Relaxed structures from a DFT study of Ta on Mo's site at the 1/2⟨111⟩ 71° mixed dislocation in Mo (Im-3m)

They can include metastable forms and reference structures, such as a clean host or a free molecule. Learned potentials proposed many of the starting structures, and made any amorphous part.

The defect in the dipole's cell (Mo608Ta), relaxed in PBEsol with the first 426 atoms held:
609
Lattice="37.2058 0 -0.4518 1.2365 31.0146 0.4354 0 0 8.1315" pbc="T T T"
Mo 36.503 13.11 -0.17
Mo 32.739 15.192 -0.154
Mo 25.064 1.937 -0.149
Mo 32.927 1.933 -0.083
Mo 28.993 4.07 -0.117
Mo 36.82 4.25 -0.085
Mo 21.181 4.267 -0.144
Mo 25.13 6.333 -0.12
Mo 32.86 6.316 -0.112
Mo 17.371 6.608 -0.111
Mo 28.992 8.49 -0.117
Mo 36.648 8.634 -0.127
Mo 21.357 8.67 -0.1
Mo 32.789 10.741 -0.128
Mo 25.204 10.775 -0.101
Mo 28.992 12.929 -0.115
Mo 21.506 13.174 -0.055
Mo 25.257 15.262 -0.067
Mo 13.905 9.036 0.001
Mo 17.725 11.089 -0.047
Mo 21.602 17.72 0.013
Mo 25.364 19.785 -0.009
Mo 10.41 11.468 0.111
Mo 25.914 24.302 0.098
Mo 22.092 26.64 0.133
Mo 6.924 9.01 0.228
Mo 2.95 15.581 0.2
Mo 26.207 28.594 0.22
Mo 22.271 30.952 0.219
Mo 3.434 6.584 0.337
Mo 3.089 11.046 0.273
Mo 30.236 26.26 0.323
Mo 30.23 30.675 0.32
Mo 3.693 2.279 0.429
Mo 7.634 4.643 0.438
Mo 34.261 28.602 0.422
Mo 38.205 30.953 0.424
Mo 34.562 24.32 0.545
Mo 11.747 2.535 0.604
Mo 19.779 2.158 0.719
Mo 15.888 4.507 0.737
Mo 11.963 6.821 0.708
Mo 35.222 15.301 0.719
Mo 35.098 19.82 0.652
Mo 31.366 21.813 0.748
Mo 27.685 1.873 0.775
Mo 35.569 2.031 0.842
Mo 31.592 4.093 0.797
Mo 23.794 4.17 0.767
Mo 27.705 6.286 0.785
Mo 35.445 6.386 0.794
Mo 19.969 6.503 0.786
Mo 31.546 8.502 0.784
Mo 23.896 8.584 0.795
Mo 16.336 8.886 0.841
Mo 27.727 10.72 0.792
Mo 35.31 10.815 0.764
Mo 20.198 10.967 0.831
Mo 31.505 12.939 0.774
Mo 23.987 13.062 0.827
Mo 27.742 15.172 0.808
Mo 31.481 17.376 0.753
Mo 27.792 19.628 0.838
Mo 20.321 15.509 0.894
Mo 24.059 17.587 0.887
Mo 24.305 22.133 0.948
Mo 9.275 9.206 1.041
Mo 12.848 11.391 0.952
Mo 1.182 26.657 0.961
Mo 5.542 11.198 1.137
Mo 1.664 17.777 1.082
Mo 28.678 24.198 1.081
Mo 24.753 26.512 1.052
Mo 20.862 28.861 1.069
Mo 24.936 30.825 1.146
Mo 6.079 6.699 1.244
Mo 1.978 8.735 1.219
Mo 1.771 13.242 1.159
Mo 28.894 28.484 1.185
Mo 2.253 4.361 1.279
Mo 32.871 30.719 1.268
Mo 2.436 0.066 1.365
Mo 6.379 2.417 1.367
Mo 33.007 26.376 1.351
Mo 36.948 28.74 1.36
Mo 10.405 4.759 1.465
Mo 37.551 19.973 1.516
Mo 37.207 24.435 1.452
Mo 18.37 0.067 1.57
Mo 22.428 2.039 1.639
Mo 14.434 2.425 1.569
Mo 37.691 15.438 1.589
Mo 33.953 17.482 1.607
Mo 33.717 22.009 1.561
Mo 30.302 1.872 1.702
Mo 26.396 4.1 1.68
Mo 34.199 4.157 1.712
Mo 18.549 4.379 1.656
Mo 30.28 6.28 1.691
Mo 22.553 6.41 1.687
Mo 14.726 6.717 1.691
Mo 26.442 8.519 1.693
Mo 34.1 8.553 1.686
Mo 18.83 8.77 1.719
Mo 30.258 10.707 1.687
Mo 22.694 10.862 1.719
Mo 26.483 12.975 1.71
Mo 34.012 13.005 1.66
Mo 30.241 15.144 1.683
Mo 30.231 19.551 1.678
Mo 15.277 11.234 1.798
Mo 19.039 13.299 1.776
Mo 22.786 15.382 1.77
Mo 26.517 17.452 1.752
Mo 22.916 19.93 1.836
Mo 26.736 21.983 1.788
Mo 11.562 9.219 1.891
Mo 23.269 24.411 1.9
Mo 7.973 11.368 1.982
Mo 4.231 13.387 2.03
Mo 27.464 26.366 2.005
Mo 23.527 28.731 1.992
Mo 0.83 6.478 2.149
Mo 4.482 8.855 2.097
Mo 0.609 10.919 2.105
Mo 27.591 30.718 2.084
Mo 1.02 2.149 2.216
Mo 4.919 4.491 2.198
Mo 8.834 6.815 2.218
Mo 31.571 28.487 2.169
Mo 35.532 30.827 2.206
Mo 9.07 2.532 2.331
Mo 31.807 24.203 2.282
Mo 35.722 26.528 2.302
Mo 36.159 22.164 2.403
Mo 17.114 2.289 2.507
Mo 13.177 4.653 2.495
Mo 36.503 13.11 2.54
Mo 36.41 17.632 2.47
Mo 32.668 19.651 2.517
Mo 25.064 1.937 2.562
Mo 32.927 1.933 2.628
Mo 28.993 4.07 2.593
Mo 36.82 4.25 2.625
Mo 21.181 4.267 2.567
Mo 25.13 6.333 2.59
Mo 32.86 6.316 2.599
Mo 17.371 6.608 2.6
Mo 28.992 8.49 2.594
Mo 36.648 8.634 2.584
Mo 21.357 8.67 2.61
Mo 32.789 10.741 2.583
Mo 25.204 10.775 2.61
Mo 28.992 12.929 2.596
Mo 32.739 15.192 2.556
Mo 25.257 15.262 2.644
Mo 28.991 17.365 2.607
Mo 29.079 21.8 2.609
Mo 13.905 9.036 2.712
Mo 17.725 11.089 2.663
Mo 21.506 13.174 2.656
Mo 21.602 17.72 2.723
Mo 25.364 19.785 2.702
Mo 2.414 28.87 2.735
Mo 10.41 11.467 2.822
Mo 25.915 24.302 2.808
Mo 22.092 26.64 2.843
Mo 6.924 9.01 2.939
Mo 2.95 15.581 2.911
Mo 26.207 28.594 2.931
Mo 22.271 30.952 2.93
Mo 3.434 6.584 3.047
Mo 3.089 11.046 2.983
Mo 30.236 26.26 3.034
Mo 30.23 30.675 3.031
Mo 3.693 2.279 3.139
Mo 7.634 4.643 3.148
Mo 34.261 28.602 3.132
Mo 38.205 30.953 3.135
Mo 11.747 2.535 3.315
Mo 34.562 24.32 3.256
Mo 19.779 2.158 3.43
Mo 15.888 4.507 3.448
Mo 11.963 6.821 3.419
Mo 35.222 15.301 3.429
Mo 35.098 19.82 3.363
Mo 27.685 1.873 3.485
Mo 31.592 4.093 3.508
Mo 23.794 4.17 3.477
Mo 27.705 6.286 3.495
Mo 35.445 6.386 3.505
Mo 19.969 6.503 3.497
Mo 31.546 8.502 3.495
Mo 23.896 8.584 3.505
Mo 27.727 10.72 3.502
Mo 35.31 10.815 3.475
Mo 20.198 10.967 3.542
Mo 31.505 12.939 3.485
Mo 23.987 13.062 3.537
Mo 27.742 15.172 3.518
Mo 31.481 17.376 3.464
Mo 27.792 19.628 3.548
Mo 31.366 21.813 3.458
Mo 35.569 2.031 3.553
Mo 16.336 8.886 3.552
Mo 20.321 15.509 3.605
Mo 24.059 17.587 3.598
Mo 12.848 11.391 3.662
Mo 24.305 22.133 3.658
Mo 1.182 26.657 3.671
Mo 9.274 9.205 3.752
Mo 5.542 11.198 3.848
Mo 1.664 17.777 3.792
Mo 28.677 24.197 3.791
Mo 24.753 26.512 3.762
Mo 20.862 28.861 3.78
Mo 1.978 8.735 3.929
Mo 1.771 13.242 3.869
Mo 28.894 28.484 3.895
Mo 24.936 30.825 3.857
Mo 2.253 4.361 3.99
Mo 6.079 6.699 3.954
Mo 32.871 30.719 3.978
Mo 2.436 0.066 4.075
Mo 6.379 2.417 4.078
Mo 33.007 26.376 4.062
Mo 36.948 28.74 4.071
Mo 10.405 4.759 4.176
Mo 37.551 19.973 4.227
Mo 37.207 24.435 4.163
Mo 18.37 0.067 4.28
Mo 22.428 2.039 4.349
Mo 14.434 2.425 4.279
Mo 37.691 15.438 4.299
Mo 33.953 17.482 4.318
Mo 33.717 22.009 4.271
Mo 30.302 1.872 4.413
Mo 26.396 4.1 4.39
Mo 34.199 4.157 4.423
Mo 18.549 4.379 4.367
Mo 30.28 6.28 4.402
Mo 22.553 6.41 4.398
Mo 14.726 6.717 4.402
Mo 26.442 8.519 4.404
Mo 34.1 8.553 4.396
Mo 18.83 8.77 4.429
Mo 30.258 10.707 4.397
Mo 22.694 10.862 4.429
Mo 26.483 12.975 4.42
Mo 34.012 13.005 4.37
Mo 30.241 15.144 4.393
Mo 30.231 19.551 4.388
Mo 15.277 11.234 4.509
Mo 19.039 13.299 4.487
Mo 22.786 15.382 4.48
Mo 26.517 17.452 4.462
Mo 22.916 19.93 4.547
Mo 26.736 21.983 4.498
Mo 11.562 9.219 4.602
Mo 23.269 24.411 4.61
Mo 7.973 11.368 4.693
Mo 4.231 13.387 4.741
Mo 27.464 26.366 4.715
Mo 23.527 28.731 4.703
Mo 4.482 8.855 4.808
Mo 0.609 10.919 4.816
Mo 27.591 30.718 4.794
Mo 1.02 2.149 4.926
Mo 4.919 4.491 4.909
Mo 0.83 6.478 4.86
Mo 8.834 6.815 4.928
Mo 31.571 28.487 4.879
Mo 35.532 30.827 4.917
Mo 9.07 2.532 5.041
Mo 31.806 24.204 4.992
Mo 35.722 26.528 5.012
Mo 36.159 22.164 5.113
Mo 17.114 2.289 5.218
Mo 13.177 4.653 5.205
Mo 36.41 17.632 5.18
Mo 32.668 19.651 5.228
Mo 25.064 1.937 5.272
Mo 32.927 1.933 5.338
Mo 28.993 4.07 5.304
Mo 36.82 4.25 5.336
Mo 21.181 4.267 5.277
Mo 25.13 6.333 5.301
Mo 32.86 6.316 5.309
Mo 17.371 6.608 5.31
Mo 28.992 8.49 5.304
Mo 36.648 8.634 5.294
Mo 21.357 8.67 5.321
Mo 32.788 10.741 5.293
Mo 25.204 10.775 5.32
Mo 28.992 12.929 5.307
Mo 36.503 13.11 5.251
Mo 32.739 15.192 5.267
Mo 28.991 17.365 5.318
Mo 29.079 21.8 5.319
Mo 13.905 9.036 5.422
Mo 17.725 11.089 5.374
Mo 21.506 13.174 5.366
Mo 25.257 15.262 5.354
Mo 21.602 17.721 5.434
Mo 25.364 19.785 5.412
Mo 2.414 28.87 5.445
Mo 10.41 11.467 5.532
Mo 25.914 24.302 5.519
Mo 6.924 9.01 5.649
Mo 2.95 15.581 5.621
Mo 22.092 26.64 5.554
Mo 26.207 28.594 5.641
Mo 22.271 30.952 5.64
Mo 3.089 11.046 5.694
Mo 30.235 26.26 5.744
Mo 30.23 30.675 5.741
Mo 3.693 2.279 5.85
Mo 3.434 6.584 5.758
Mo 34.261 28.602 5.843
Mo 38.205 30.953 5.845
Mo 7.634 4.642 5.859
Mo 11.747 2.535 6.025
Mo 34.561 24.32 5.966
Mo 19.779 2.158 6.14
Mo 11.963 6.821 6.129
Mo 35.222 15.301 6.14
Mo 35.098 19.82 6.073
Mo 27.685 1.873 6.196
Mo 31.592 4.093 6.218
Mo 23.794 4.17 6.188
Mo 15.888 4.507 6.158
Mo 27.705 6.286 6.206
Mo 35.445 6.386 6.215
Mo 19.969 6.503 6.207
Mo 31.546 8.502 6.205
Mo 23.896 8.584 6.216
Mo 27.727 10.72 6.213
Mo 35.31 10.815 6.185
Mo 31.505 12.939 6.195
Mo 23.987 13.062 6.248
Mo 27.742 15.172 6.229
Mo 31.481 17.376 6.174
Mo 31.366 21.813 6.169
Mo 35.569 2.031 6.263
Mo 16.336 8.886 6.262
Mo 20.198 10.967 6.252
Mo 20.321 15.509 6.315
Mo 24.059 17.587 6.308
Mo 27.792 19.628 6.259
Mo 12.848 11.39 6.373
Mo 24.305 22.133 6.369
Mo 1.182 26.657 6.382
Mo 9.274 9.206 6.463
Mo 1.664 17.777 6.503
Mo 28.677 24.197 6.502
Mo 24.753 26.512 6.473
Mo 20.862 28.861 6.49
Mo 1.978 8.735 6.64
Mo 5.542 11.198 6.558
Mo 1.771 13.242 6.58
Mo 28.894 28.484 6.606
Mo 24.936 30.826 6.567
Mo 2.253 4.361 6.7
Mo 6.079 6.699 6.665
Mo 32.871 30.719 6.689
Mo 2.436 0.066 6.786
Mo 6.379 2.417 6.789
Mo 33.007 26.376 6.772
Mo 36.948 28.74 6.781
Mo 10.405 4.758 6.887
Mo 37.551 19.973 6.937
Mo 37.207 24.435 6.873
Mo 18.37 0.067 6.991
Mo 14.434 2.425 6.99
Mo 37.691 15.438 7.009
Mo 33.953 17.482 7.028
Mo 33.717 22.009 6.981
Mo 30.302 1.872 7.124
Mo 22.428 2.039 7.06
Mo 26.396 4.1 7.101
Mo 34.199 4.157 7.134
Mo 18.549 4.379 7.078
Mo 30.28 6.28 7.113
Mo 22.553 6.41 7.109
Mo 14.726 6.717 7.113
Mo 26.442 8.519 7.115
Mo 34.1 8.553 7.107
Mo 18.83 8.77 7.14
Mo 30.258 10.707 7.108
Mo 22.694 10.862 7.14
Mo 26.483 12.975 7.131
Mo 34.012 13.005 7.081
Mo 30.241 15.144 7.104
Mo 30.231 19.551 7.098
Mo 15.277 11.234 7.22
Mo 19.039 13.299 7.198
Mo 22.786 15.382 7.191
Mo 26.517 17.452 7.172
Mo 26.736 21.983 7.208
Mo 11.562 9.219 7.313
Mo 22.916 19.93 7.257
Mo 23.269 24.411 7.32
Mo 7.973 11.368 7.404
Mo 27.464 26.366 7.425
Mo 23.527 28.731 7.413
Mo 4.482 8.855 7.519
Mo 0.609 10.919 7.527
Mo 4.231 13.387 7.452
Mo 27.591 30.718 7.504
Mo 1.02 2.149 7.637
Mo 4.919 4.491 7.62
Mo 0.83 6.478 7.571
Mo 8.834 6.815 7.639
Mo 31.571 28.487 7.589
Mo 35.532 30.827 7.627
Mo 31.807 24.204 7.702
Mo 35.722 26.528 7.722
Mo 9.07 2.532 7.752
Mo 36.159 22.164 7.823
Mo 17.114 2.289 7.929
Mo 13.177 4.653 7.916
Mo 36.41 17.632 7.89
Mo 32.668 19.651 7.938
Mo 28.991 17.365 8.028
Mo 29.078 21.8 8.029
Mo 2.414 28.87 8.156
Mo 14.124 13.566 0.038
Mo 17.856 15.636 0.019
Mo 10.399 15.872 0.105
Mo 21.811 22.249 0.07
Mo 6.688 13.536 0.182
Mo 7.769 0.301 0.521
Mo 15.706 0.195 0.643
Mo 16.582 13.431 0.902
Mo 5.071 28.988 0.946
Mo 9.16 13.641 1.036
Mo 12.899 15.845 0.98
Mo 16.655 17.955 0.962
Mo 9.134 18.075 1.012
Mo 20.444 20.051 0.957
Mo 5.33 20.203 1.024
Mo 12.923 20.28 0.989
Mo 1.456 22.284 1.022
Mo 16.751 22.434 0.991
Mo 9.075 22.515 0.996
Mo 20.673 24.515 1.002
Mo 5.195 24.633 0.994
Mo 12.947 24.75 0.996
Mo 9.047 26.93 0.988
Mo 16.849 26.85 1.021
Mo 12.957 29.147 1.013
Mo 5.418 15.717 1.07
Mo 10.411 0.345 1.468
Mo 19.136 17.844 1.843
Mo 11.65 13.652 1.893
Mo 7.902 15.826 1.942
Mo 15.385 15.756 1.855
Mo 11.65 18.083 1.902
Mo 15.443 20.24 1.889
Mo 7.847 20.274 1.916
Mo 19.285 22.349 1.888
Mo 3.993 22.384 1.916
Ta 11.649 22.528 1.904
Mo 7.775 24.706 1.899
Mo 15.517 24.689 1.908
Mo 3.82 26.769 1.873
Mo 19.462 26.752 1.932
Mo 11.649 26.955 1.905
Mo 7.714 29.087 1.871
Mo 15.578 29.082 1.937
Mo 4.137 17.907 1.959
Mo 5.108 0.193 2.293
Mo 13.051 0.302 2.416
Mo 14.124 13.566 2.748
Mo 17.856 15.636 2.729
Mo 10.399 15.873 2.816
Mo 6.628 18.013 2.839
Mo 14.161 18.039 2.791
Mo 2.825 20.1 2.846
Mo 17.949 20.156 2.78
Mo 10.374 20.293 2.819
Mo 21.812 22.249 2.78
Mo 6.537 22.465 2.815
Mo 14.22 22.497 2.812
Mo 2.604 24.541 2.802
Mo 18.09 24.609 2.811
Mo 10.35 24.755 2.814
Mo 6.441 26.863 2.786
Mo 14.248 26.923 2.822
Mo 10.339 29.148 2.796
Mo 6.688 13.535 2.892
Mo 18.214 28.981 2.86
Mo 7.769 0.301 3.231
Mo 15.706 0.194 3.353
Mo 16.582 13.432 3.612
Mo 9.16 13.641 3.746
Mo 12.899 15.844 3.691
Mo 16.656 17.954 3.672
Mo 9.136 18.079 3.723
Mo 20.444 20.051 3.667
Mo 5.329 20.203 3.735
Mo 12.916 20.293 3.709
Mo 1.457 22.283 3.732
Mo 16.747 22.435 3.702
Mo 9.09 22.516 3.717
Mo 20.673 24.515 3.712
Mo 5.194 24.633 3.705
Mo 12.939 24.736 3.717
Mo 9.049 26.927 3.7
Mo 16.849 26.851 3.732
Mo 5.071 28.988 3.656
Mo 12.957 29.147 3.724
Mo 5.418 15.717 3.78
Mo 10.411 0.344 4.179
Mo 11.65 13.652 4.603
Mo 15.385 15.754 4.566
Mo 19.136 17.844 4.554
Mo 11.651 18.084 4.615
Mo 15.44 20.239 4.601
Mo 7.847 20.276 4.628
Mo 19.288 22.349 4.599
Mo 3.991 22.384 4.626
Mo 11.649 22.528 4.637
Mo 7.776 24.703 4.611
Mo 15.516 24.689 4.621
Mo 3.82 26.769 4.584
Mo 19.461 26.752 4.643
Mo 11.65 26.953 4.617
Mo 7.712 29.089 4.581
Mo 15.578 29.084 4.648
Mo 7.901 15.823 4.653
Mo 4.138 17.907 4.67
Mo 5.108 0.193 5.003
Mo 13.051 0.303 5.126
Mo 17.856 15.635 5.439
Mo 14.124 13.565 5.458
Mo 10.399 15.872 5.526
Mo 6.629 18.012 5.549
Mo 14.16 18.04 5.501
Mo 17.95 20.156 5.489
Mo 10.38 20.305 5.524
Mo 21.812 22.249 5.491
Mo 6.538 22.465 5.525
Mo 14.207 22.499 5.517
Mo 2.603 24.541 5.512
Mo 18.09 24.609 5.521
Mo 10.357 24.745 5.519
Mo 6.441 26.863 5.496
Mo 14.247 26.922 5.531
Mo 10.339 29.148 5.506
Mo 6.688 13.535 5.603
Mo 2.825 20.099 5.556
Mo 18.215 28.981 5.57
Mo 7.769 0.301 5.942
Mo 15.706 0.194 6.064
Mo 16.582 13.431 6.323
Mo 12.899 15.844 6.402
Mo 16.655 17.955 6.384
Mo 9.134 18.076 6.433
Mo 20.445 20.051 6.379
Mo 5.33 20.203 6.446
Mo 12.917 20.292 6.415
Mo 1.456 22.283 6.443
Mo 16.75 22.434 6.413
Mo 9.088 22.516 6.422
Mo 20.674 24.516 6.423
Mo 5.195 24.633 6.416
Mo 12.94 24.739 6.422
Mo 9.048 26.929 6.41
Mo 16.849 26.85 6.443
Mo 5.071 28.988 6.367
Mo 12.957 29.147 6.435
Mo 9.16 13.641 6.457
Mo 5.418 15.716 6.491
Mo 10.411 0.345 6.889
Mo 11.65 13.652 7.313
Mo 15.386 15.754 7.276
Mo 19.136 17.844 7.264
Mo 11.648 18.084 7.321
Mo 15.443 20.242 7.307
Mo 7.849 20.273 7.335
Mo 19.286 22.349 7.309
Mo 3.99 22.384 7.336
Mo 11.649 22.529 7.304
Mo 7.777 24.706 7.318
Mo 15.517 24.687 7.328
Mo 3.82 26.769 7.294
Mo 11.647 26.953 7.324
Mo 7.713 29.088 7.292
Mo 7.901 15.824 7.363
Mo 4.138 17.907 7.38
Mo 19.461 26.752 7.353
Mo 15.58 29.085 7.358
Mo 5.109 0.193 7.714
Mo 13.051 0.302 7.837
Mo 14.158 18.044 8.211
Mo 17.95 20.156 8.2
Mo 10.381 20.306 8.229
Mo 6.541 22.465 8.235
Mo 14.205 22.499 8.222
Mo 2.604 24.541 8.223
Mo 18.091 24.61 8.232
Mo 10.358 24.743 8.225
Mo 6.44 26.864 8.207
Mo 14.245 26.92 8.241
Mo 10.339 29.149 8.217
Mo 6.628 18.012 8.26
Mo 2.825 20.099 8.267
Mo 18.214 28.981 8.281

The defect in the perfect supercell (Mo215Ta), relaxed in PBEsol with the first 36 atoms held:
216
Lattice="20.444 0 -0.9035 11.4997 19.9182 0 0 0 8.1315" pbc="T T T"
Mo 7.667 8.853 0
Mo 11.5 11.066 0
Mo 23 13.279 0
Mo 19.166 15.492 0
Mo 10.222 8.853 0.904
Mo 6.389 11.066 0.904
Mo 17.889 13.279 0.904
Mo 21.722 15.492 0.904
Mo 8.944 6.639 1.807
Mo 8.944 11.066 1.807
Mo 20.444 13.279 1.807
Mo 20.444 17.705 1.807
Mo 7.667 8.853 2.711
Mo 11.5 11.066 2.711
Mo 23 13.279 2.711
Mo 19.166 15.492 2.711
Mo 10.222 8.853 3.614
Mo 6.389 11.066 3.614
Mo 17.889 13.279 3.614
Mo 21.722 15.492 3.614
Mo 8.944 6.639 4.518
Mo 8.944 11.066 4.518
Mo 20.444 13.279 4.518
Mo 20.444 17.705 4.518
Mo 7.667 8.853 5.421
Mo 11.5 11.066 5.421
Mo 23 13.279 5.421
Mo 19.166 15.492 5.421
Mo 10.222 8.853 6.325
Mo 6.389 11.066 6.325
Mo 17.889 13.279 6.325
Mo 21.722 15.492 6.325
Mo 8.944 6.639 7.228
Mo 8.944 11.066 7.228
Mo 20.444 13.279 7.228
Mo 20.444 17.705 7.228
Mo 7.667 0 0
Mo 3.839 2.213 -0.002
Mo 11.5 2.213 0.001
Ta 19.166 2.214 0.001
Mo 7.667 4.426 0
Mo 15.328 4.43 0.001
Mo 3.835 6.641 0.001
Mo 11.499 6.64 0
Mo 19.166 6.646 0.001
Mo 15.333 8.854 0
Mo 23 8.853 0.001
Mo 19.167 11.067 0.001
Mo 7.666 13.278 0
Mo 15.334 13.278 0
Mo 11.5 15.491 0.001
Mo 26.833 15.492 0
Mo 15.334 17.704 0
Mo 22.999 17.705 0
Mo 26.827 19.915 0.001
Mo 10.222 0 0.904
Mo 6.389 2.213 0.904
Mo 14.051 2.213 0.907
Mo 2.562 4.43 0.904
Mo 10.222 4.426 0.904
Mo 17.878 4.444 0.912
Mo 6.39 6.64 0.904
Mo 14.054 6.641 0.904
Mo 21.724 6.644 0.906
Mo 17.888 8.854 0.904
Mo 14.055 11.067 0.904
Mo 21.723 11.067 0.904
Mo 10.222 13.278 0.904
Mo 25.555 13.278 0.904
Mo 14.056 15.492 0.904
Mo 10.222 17.7 0.904
Mo 17.889 17.705 0.904
Mo 25.554 17.704 0.904
Mo 14.061 19.916 0.904
Mo 29.378 19.901 0.912
Mo 5.112 0 1.807
Mo 12.776 -0.001 1.808
Mo 1.298 2.214 1.815
Mo 8.945 2.213 1.807
Mo 16.607 2.213 1.811
Mo 5.112 4.427 1.807
Mo 12.775 4.427 1.808
Mo 20.447 4.431 1.811
Mo 16.611 6.64 1.807
Mo 5.112 8.854 1.807
Mo 12.777 8.854 1.807
Mo 20.445 8.855 1.808
Mo 16.611 11.067 1.807
Mo 24.278 11.067 1.807
Mo 12.778 13.278 1.807
Mo 8.944 15.491 1.807
Mo 16.611 15.491 1.807
Mo 24.277 15.492 1.807
Mo 12.78 17.701 1.81
Mo 28.11 17.705 1.807
Mo 7.667 0 2.711
Mo 15.328 -0.001 2.713
Mo 3.833 2.213 2.71
Mo 11.498 2.213 2.712
Mo 19.166 2.213 2.734
Mo 7.667 4.426 2.711
Mo 15.328 4.428 2.714
Mo 3.835 6.641 2.711
Mo 11.499 6.64 2.711
Mo 19.168 6.645 2.713
Mo 15.331 8.856 2.711
Mo 23.001 8.854 2.712
Mo 19.167 11.066 2.711
Mo 7.667 13.278 2.71
Mo 15.333 13.279 2.711
Mo 11.5 15.49 2.712
Mo 26.831 15.489 2.711
Mo 15.335 17.704 2.711
Mo 22.999 17.704 2.711
Mo 11.502 19.915 2.715
Mo 10.221 -0.001 3.614
Mo 6.392 2.213 3.615
Mo 14.052 2.213 3.616
Mo 2.559 4.431 3.617
Mo 10.221 4.427 3.614
Mo 17.885 4.433 3.618
Mo 6.39 6.64 3.615
Mo 14.054 6.641 3.614
Mo 21.724 6.644 3.616
Mo 17.888 8.854 3.614
Mo 14.055 11.067 3.614
Mo 21.723 11.068 3.614
Mo 10.222 13.278 3.615
Mo 25.555 13.279 3.614
Mo 14.056 15.49 3.615
Mo 10.223 17.7 3.617
Mo 17.889 17.705 3.615
Mo 25.554 17.704 3.614
Mo 14.059 19.915 3.616
Mo 29.385 19.912 3.617
Mo 5.113 0 4.517
Mo 12.776 0 4.519
Mo 1.285 2.213 4.52
Mo 8.944 2.213 4.518
Mo 16.604 2.214 4.517
Mo 5.113 4.427 4.517
Mo 12.776 4.427 4.519
Mo 20.448 4.433 4.516
Mo 16.609 6.643 4.516
Mo 5.112 8.854 4.518
Mo 12.776 8.854 4.518
Mo 20.445 8.854 4.519
Mo 16.611 11.067 4.518
Mo 24.278 11.066 4.518
Mo 12.778 13.278 4.518
Mo 8.944 15.491 4.517
Mo 16.612 15.491 4.518
Mo 24.276 15.491 4.518
Mo 12.78 17.702 4.52
Mo 28.109 17.702 4.517
Mo 7.668 0 5.422
Mo 3.837 2.213 5.42
Mo 11.497 2.213 5.422
Mo 19.167 2.214 5.4
Mo 7.668 4.427 5.422
Mo 15.33 4.43 5.421
Mo 3.834 6.641 5.423
Mo 11.499 6.64 5.421
Mo 19.165 6.645 5.42
Mo 15.332 8.855 5.421
Mo 23.002 8.856 5.422
Mo 19.167 11.067 5.421
Mo 7.666 13.278 5.421
Mo 15.333 13.278 5.421
Mo 11.5 15.491 5.423
Mo 26.832 15.491 5.421
Mo 15.334 17.704 5.423
Mo 22.999 17.705 5.421
Mo 11.504 19.912 5.42
Mo 26.83 19.914 5.42
Mo 2.561 -0.001 6.323
Mo 10.221 0 6.325
Mo 6.391 2.213 6.325
Mo 14.055 2.213 6.327
Mo 2.561 4.428 6.323
Mo 10.221 4.426 6.325
Mo 17.886 4.431 6.322
Mo 6.389 6.64 6.325
Mo 14.054 6.641 6.325
Mo 21.722 6.641 6.326
Mo 17.889 8.855 6.325
Mo 14.056 11.066 6.325
Mo 21.722 11.067 6.325
Mo 10.222 13.279 6.325
Mo 25.555 13.278 6.325
Mo 14.057 15.489 6.325
Mo 10.22 17.701 6.324
Mo 17.889 17.705 6.325
Mo 25.554 17.703 6.325
Mo 29.386 19.915 6.323
Mo 5.113 -0.001 7.228
Mo 12.777 0 7.229
Mo 1.282 2.213 7.226
Mo 8.944 2.213 7.229
Mo 16.591 2.213 7.222
Mo 5.113 4.427 7.228
Mo 12.777 4.427 7.229
Mo 20.455 4.444 7.221
Mo 16.608 6.644 7.227
Mo 5.112 8.853 7.229
Mo 12.777 8.854 7.229
Mo 20.445 8.854 7.229
Mo 16.611 11.067 7.229
Mo 24.278 11.067 7.228
Mo 12.778 13.278 7.229
Mo 8.944 15.49 7.228
Mo 16.612 15.491 7.229
Mo 24.277 15.491 7.228
Mo 12.778 17.705 7.23
Mo 28.108 17.701 7.227
Mo 11.51 19.901 8.125
